Relaxed crystal structures

Ga3ZrO6 (R-3m), relaxed in r2SCAN:
{"group": "R-3m", "cell": {"a": 3.202, "c": 42.803}, "sites": [["Ga", "3a", 0, 0, 0], ["Ga", "6c", 0, 0, 0.2652], ["Zr", "3b", 0, 0, 0.5], ["O", "6c", 0, 0, 0.1435], ["O", "6c", 0, 0, 0.3105], ["O", "6c", 0, 0, 0.4119]]}

Ga3ZrO6 (R-3), relaxed in r2SCAN:
{"group": "R-3", "cell": {"a": 5.12, "c": 32.342}, "sites": [["Ga", "6c", "2/3", "1/3", -0.0105], ["Zr", "6c", "2/3", "1/3", 0.0817], ["Ga", "6c", 0, 0, 0.0641], ["Ga", "6c", "1/3", "2/3", 0.1296], ["O", "18f", 0.3556, 0.0258, 0.0339], ["O", "18f", 0.2971, 0.3198, 0.1035]]}

Ga3ZrO6 (P21/c), relaxed in r2SCAN:
{"group": "P2_1/c", "cell": {"a": 33.27, "b": 5.141, "c": 5.243, "beta": 93.03}, "sites": [["Ga", "4e", 0.0315, -0.0042, 0.7063], ["Ga", "4e", 0.0771, 0.0001, 0.2677], ["Ga", "4e", 0.1403, 0.5083, 0.1793], ["Ga", "4e", 0.1841, 0.4814, 0.738], ["Ga", "4e", 0.3998, 0.5618, 0.2148], ["Ga", "4e", 0.4682, 0.4344, 0.1557], ["Zr", "4e", 0.2596, 0.5365, 0.1355], ["Zr", "4e", 0.3295, 0.4633, 0.6749], ["O", "4e", 0.0212, 0.851, 0.3409], ["O", "4e", 0.0546, 0.3041, 0.4856], ["O", "4e", 0.0867, 0.8483, 0.6297], ["O", "4e", 0.1304, 0.3426, 0.8207], ["O", "4e", 0.161, 0.8064, 0.967], ["O", "4e", 0.199, 0.359, 0.1099], ["O", "4e", 0.2345, 0.868, 0.259], ["O", "4e", 0.2868, 0.2672, 0.4014], ["O", "4e", 0.3023, 0.7451, 0.4193], ["O", "4e", 0.3575, 0.1271, 0.5511], ["O", "4e", 0.3831, 0.6232, 0.5523], ["O", "4e", 0.4829, 0.3766, 0.8135]]}

Ga3ZrO6 (Pnnm), relaxed in r2SCAN:
{"group": "Pnnm", "cell": {"a": 16.392, "b": 9.541, "c": 6.184}, "sites": [["Ga", "2a", 0, 0, 0], ["Ga", "2b", 0, 0, 0.5], ["Ga", "8h", -0.0164, 0.3186, 0.2501], ["Ga", "4g", 0.1531, 0.467, 0], ["Ga", "4g", 0.3501, 0.9757, 0], ["Ga", "4g", 0.1566, 0.8312, 0], ["Zr", "8h", 0.1811, 0.1675, 0.2496], ["O", "4g", -0.0624, 0.3945, 0], ["O", "4g", 0.5654, 0.8843, 0], ["O", "8h", -0.022, 0.1266, 0.2485], ["O", "4g", 0.1185, 0.0708, 0], ["O", "4g", 0.3825, 0.5769, 0], ["O", "8h", 0.0941, 0.3649, 0.2523], ["O", "4g", 0.219, 0.2965, 0], ["O", "4g", 0.2819, 0.8031, 0], ["O", "8h", 0.2128, 0.5555, 0.2485]]}

Ga3ZrO6 (C2/m), relaxed in r2SCAN:
{"group": "C2/m", "cell": {"a": 13.029, "b": 3.138, "c": 14.028, "beta": 104.82}, "sites": [["Ga", "4i", 0.0535, 0.5, 0.0841], ["Ga", "4i", 0.2348, 0, 0.2462], ["Ga", "4i", 0.1639, 0.5, 0.4489], ["Zr", "4i", -0.0175, 0, 0.2885], ["O", "4i", 0.1389, 0, 0.121], ["O", "4i", -0.0143, 0.5, 0.1877], ["O", "4i", 0.3133, 0.5, 0.2511], ["O", "4i", 0.1531, 0, 0.3331], ["O", "4i", 0.0091, 0.5, 0.3845], ["O", "4i", 0.1803, 0, 0.5285]]}

Ga3ZrO6 (Pc), relaxed in r2SCAN:
{"group": "Pc", "cell": {"a": 33.136, "b": 5.15, "c": 5.189, "beta": 92.42}, "sites": [["Ga", "2a", 0.0316, 0.745, 0.708], ["Ga", "2a", 0.078, 0.7503, 0.2661], ["Ga", "2a", 0.1407, 0.256, 0.1765], ["Ga", "2a", 0.1871, 0.2372, 0.7402], ["Ga", "2a", 0.2466, 0.3008, 0.2791], ["Ga", "2a", 0.3158, 0.178, 0.2211], ["Ga", "2a", 0.3747, 0.3188, 0.7361], ["Ga", "2a", 0.4441, 0.1909, 0.8142], ["Ga", "2a", 0.8143, 0.2687, 0.2773], ["Ga", "2a", 0.8588, 0.2421, 0.8331], ["Ga", "2a", 0.9221, 0.7501, 0.7412], ["Ga", "2a", 0.9684, 0.7545, 0.2992], ["Zr", "2a", 0.515, 0.2862, 0.3172], ["Zr", "2a", 0.5858, 0.2161, 0.8293], ["Zr", "2a", 0.6679, 0.2829, 0.3502], ["Zr", "2a", 0.7385, 0.2147, 0.8832], ["O", "2a", 0.0214, 0.6018, 0.3425], ["O", "2a", 0.0553, 0.0541, 0.4848], ["O", "2a", 0.0874, 0.5983, 0.6276], ["O", "2a", 0.1319, 0.0948, 0.8151], ["O", "2a", 0.1626, 0.552, 0.9573], ["O", "2a", 0.1997, 0.1198, 0.1139], ["O", "2a", 0.2374, 0.364, 0.6388], ["O", "2a", 0.3319, 0.1356, 0.8787], ["O", "2a", 0.3591, 0.6357, 0.883], ["O", "2a", 0.4612, 0.8746, 0.6643], ["O", "2a", 0.4869, 0.3756, 0.6777], ["O", "2a", 0.5437, 0.012, 0.0689], ["O", "2a", 0.5574, 0.49, 0.0763], ["O", "2a", 0.6149, 0.8766, 0.9666], ["O", "2a", 0.639, 0.3778, 0.9729], ["O", "2a", 0.6957, 0.0023, 0.6025], ["O", "2a", 0.7109, 0.4819, 0.6188], ["O", "2a", 0.7636, 0.88, 0.7629], ["O", "2a", 0.7996, 0.3902, 0.906], ["O", "2a", 0.8379, 0.9436, 0.0463], ["O", "2a", 0.8687, 0.4069, 0.1911], ["O", "2a", 0.9127, 0.9013, 0.3794], ["O", "2a", 0.9451, 0.4461, 0.5212], ["O", "2a", 0.9788, 0.8988, 0.6643]]}

Ga3ZrO6 (P21/c), relaxed in r2SCAN:
{"group": "P2_1/c", "cell": {"a": 16.633, "b": 5.152, "c": 5.193, "beta": 96.08}, "sites": [["Zr", "4e", 0.0703, 0.4663, 0.7614], ["Ga", "4e", 0.222, 0.5067, 0.4368], ["Ga", "4e", 0.3098, 0.5054, 0.9159], ["Ga", "4e", 0.4307, 0.4438, 0.4304], ["O", "4e", 0.0175, 0.7396, -0.0077], ["O", "4e", 0.1185, 0.1317, 0.9061], ["O", "4e", 0.1947, 0.647, 0.7918], ["O", "4e", 0.2648, 0.1987, 0.6821], ["O", "4e", 0.3355, 0.6346, 0.5548], ["O", "4e", 0.4118, 0.3887, 0.0632]]}

Ga3ZrO6 (C2/m), relaxed in r2SCAN:
{"group": "C2/m", "cell": {"a": 14.319, "b": 3.137, "c": 12.594, "beta": 108.28}, "sites": [["Ga", "4i", 0.0109, 0, 0.0993], ["Ga", "4i", -0.2936, 0, 0.2599], ["Ga", "4i", -0.1522, 0, 0.5179], ["Zr", "4i", -0.0675, 0.5, 0.3097], ["O", "4i", -0.0281, 0.5, 0.1571], ["O", "4i", -0.1685, 0, 0.2475], ["O", "4i", 0.0291, 0, 0.3631], ["O", "4i", -0.1172, 0.5, 0.4456], ["O", "4i", -0.3528, 0.5, 0.1924], ["O", "4i", -0.2895, 0, 0.4091]]}

Ga3ZrO6 (P21/c), relaxed in r2SCAN:
{"group": "P2_1/c", "cell": {"a": 33.239, "b": 5.106, "c": 5.391, "beta": 92.38}, "sites": [["Ga", "4e", 0.0315, 0.0027, 0.3123], ["Ga", "4e", 0.0759, 0.5011, 0.2768], ["Ga", "4e", 0.139, 0.007, 0.4013], ["Ga", "4e", 0.1825, 0.5147, 0.3692], ["Ga", "4e", 0.2452, 0.0535, 0.5181], ["Ga", "4e", 0.3136, 0.5651, 0.952], ["Zr", "4e", 0.3883, 0.0429, 0.1446], ["Zr", "4e", 0.4576, 0.5417, 0.1544], ["O", "4e", 0.0211, 0.1504, 0.6714], ["O", "4e", 0.0538, 0.6963, 0.5456], ["O", "4e", 0.086, 0.1528, 0.419], ["O", "4e", 0.1289, 0.6561, 0.2577], ["O", "4e", 0.1601, 0.193, 0.1271], ["O", "4e", 0.195, 0.6425, 0.0052], ["O", "4e", 0.2343, 0.1297, 0.8546], ["O", "4e", 0.335, 0.6761, 0.6543], ["O", "4e", 0.3563, 0.1762, 0.4631], ["O", "4e", 0.4154, 0.7436, 0.416], ["O", "4e", 0.4305, 0.2469, 0.8816], ["O", "4e", 0.4909, 0.6887, 0.8506]]}
